Relaxed structures from a DFT study of CHC(C)O adsorbed on Mo(111)

They can include metastable forms and reference structures, such as a clean host or a free molecule. Learned potentials proposed many of the starting structures, and made any amorphous part.

A slab (C3HMo84O), relaxed in rev-vdW-DF2 with the first 42 atoms held:
89
Lattice="11.7814 0 0 -5.8907 10.203 0 0 0 25" pbc="T T F"
Mo 9.257 0.486 6
Mo 1.683 1.943 6
Mo 5.891 3.401 6
Mo -1.683 4.859 6
Mo 2.525 6.316 6
Mo 6.732 7.774 6
Mo -0.841 9.231 6
Mo 6.732 0.972 6.909
Mo -0.841 2.429 6.909
Mo 3.366 3.887 6.909
Mo 7.574 5.344 6.909
Mo 0 6.802 6.909
Mo 4.208 8.26 6.909
Mo -3.366 9.717 6.909
Mo 0 0 7.818
Mo 4.208 1.458 7.818
Mo 8.415 2.915 7.818
Mo 0.842 4.373 7.818
Mo 5.049 5.83 7.818
Mo -2.525 7.288 7.818
Mo 1.683 8.745 7.818
Mo 9.257 0.486 8.727
Mo 1.683 1.943 8.727
Mo 5.891 3.401 8.727
Mo -1.683 4.859 8.727
Mo 2.525 6.316 8.727
Mo 6.732 7.774 8.727
Mo -0.841 9.231 8.727
Mo 6.732 0.972 9.636
Mo -0.841 2.429 9.636
Mo 3.366 3.887 9.636
Mo 7.574 5.344 9.636
Mo 0 6.802 9.636
Mo 4.208 8.26 9.636
Mo -3.366 9.717 9.636
Mo 0 0 10.545
Mo 4.208 1.458 10.545
Mo 8.415 2.915 10.545
Mo 0.842 4.373 10.545
Mo 5.049 5.83 10.545
Mo -2.525 7.288 10.545
Mo 1.683 8.745 10.545
Mo 9.255 0.496 11.468
Mo 1.683 1.944 11.469
Mo 5.882 3.403 11.451
Mo -1.69 4.851 11.466
Mo 2.534 6.304 11.464
Mo 6.738 7.775 11.467
Mo -0.84 9.238 11.455
Mo 6.741 0.958 12.364
Mo -0.849 2.423 12.409
Mo 3.352 3.879 12.402
Mo 7.568 5.334 12.4
Mo 0.003 6.787 12.379
Mo 4.205 8.262 12.385
Mo -3.365 9.718 12.402
Mo 0.004 0.007 13.305
Mo 4.208 1.458 13.313
Mo 8.379 2.908 13.338
Mo 0.836 4.361 13.299
Mo 5.052 5.821 13.299
Mo -2.52 7.296 13.282
Mo 1.684 8.734 13.282
Mo 5.847 3.387 14.217
Mo -0.848 9.212 14.231
Mo 9.268 0.481 14.272
Mo 1.671 1.946 14.278
Mo -1.682 4.834 14.254
Mo 2.533 6.294 14.272
Mo 6.71 7.787 14.258
Mo -0.003 6.792 14.998
Mo 4.191 8.278 15.016
Mo -3.351 9.723 15.03
Mo 6.758 0.85 15.054
Mo -0.882 2.408 15.055
Mo 3.26 3.88 15.123
Mo 7.659 5.431 15.057
Mo 0.011 0 15.755
Mo 4.321 1.475 15.81
Mo 8.233 2.862 15.843
Mo 0.765 4.385 15.773
Mo 5.037 5.866 15.76
Mo -2.48 7.317 15.761
Mo 1.71 8.653 15.765
C 6.38 4.197 16.177
C 5.647 3.121 16.753
C 6.339 1.847 16.963
O 4.294 3.253 17.059
H 6.356 1.403 17.969

A slab (C3HMo84O), relaxed in rev-vdW-DF2 with the first 42 atoms held:
89
Lattice="11.7814 0 0 -5.8907 10.203 0 0 0 25" pbc="T T F"
Mo 9.257 0.486 6
Mo 1.683 1.943 6
Mo 5.891 3.401 6
Mo -1.683 4.859 6
Mo 2.525 6.316 6
Mo 6.732 7.774 6
Mo -0.841 9.231 6
Mo 6.732 0.972 6.909
Mo -0.841 2.429 6.909
Mo 3.366 3.887 6.909
Mo 7.574 5.344 6.909
Mo 0 6.802 6.909
Mo 4.208 8.26 6.909
Mo -3.366 9.717 6.909
Mo 0 0 7.818
Mo 4.208 1.458 7.818
Mo 8.415 2.915 7.818
Mo 0.842 4.373 7.818
Mo 5.049 5.83 7.818
Mo -2.525 7.288 7.818
Mo 1.683 8.745 7.818
Mo 9.257 0.486 8.727
Mo 1.683 1.943 8.727
Mo 5.891 3.401 8.727
Mo -1.683 4.859 8.727
Mo 2.525 6.316 8.727
Mo 6.732 7.774 8.727
Mo -0.841 9.231 8.727
Mo 6.732 0.972 9.636
Mo -0.841 2.429 9.636
Mo 3.366 3.887 9.636
Mo 7.574 5.344 9.636
Mo 0 6.802 9.636
Mo 4.208 8.26 9.636
Mo -3.366 9.717 9.636
Mo 0 0 10.545
Mo 4.208 1.458 10.545
Mo 8.415 2.915 10.545
Mo 0.842 4.373 10.545
Mo 5.049 5.83 10.545
Mo -2.525 7.288 10.545
Mo 1.683 8.745 10.545
Mo 9.259 0.488 11.471
Mo 1.681 1.948 11.459
Mo 5.889 3.394 11.467
Mo -1.685 4.858 11.461
Mo 2.527 6.316 11.463
Mo 6.736 7.778 11.458
Mo -0.848 9.239 11.473
Mo 6.736 0.971 12.396
Mo -0.853 2.431 12.362
Mo 3.358 3.88 12.4
Mo 7.58 5.333 12.387
Mo -0.004 6.809 12.399
Mo 4.21 8.257 12.392
Mo -3.381 9.716 12.407
Mo -0.003 0.005 13.295
Mo 4.181 1.446 13.307
Mo 8.435 2.918 13.305
Mo 0.818 4.378 13.268
Mo 5.049 5.824 13.28
Mo -2.525 7.29 13.297
Mo 1.676 8.741 13.296
Mo 9.263 0.481 14.265
Mo 1.635 1.969 14.25
Mo 5.902 3.377 14.271
Mo -1.649 4.867 14.278
Mo 2.498 6.314 14.256
Mo 6.729 7.737 14.251
Mo -0.843 9.268 14.286
Mo 6.759 0.973 15.025
Mo 3.399 3.934 15.012
Mo 7.576 5.328 15.01
Mo -0.002 6.83 15.026
Mo 4.204 8.254 15.013
Mo -0.877 2.45 15.105
Mo -3.394 9.637 15.086
Mo 5.079 5.825 15.743
Mo 1.679 8.748 15.748
Mo 4.151 1.474 15.776
Mo 8.371 2.937 15.775
Mo 0.921 4.424 15.812
Mo -2.533 7.25 15.764
Mo 5.85 10.154 15.817
C 2.048 1.24 16.241
C 1.095 2.138 16.911
C -0.256 1.651 17.077
O 1.473 3.327 17.419
H -0.799 1.921 17.992
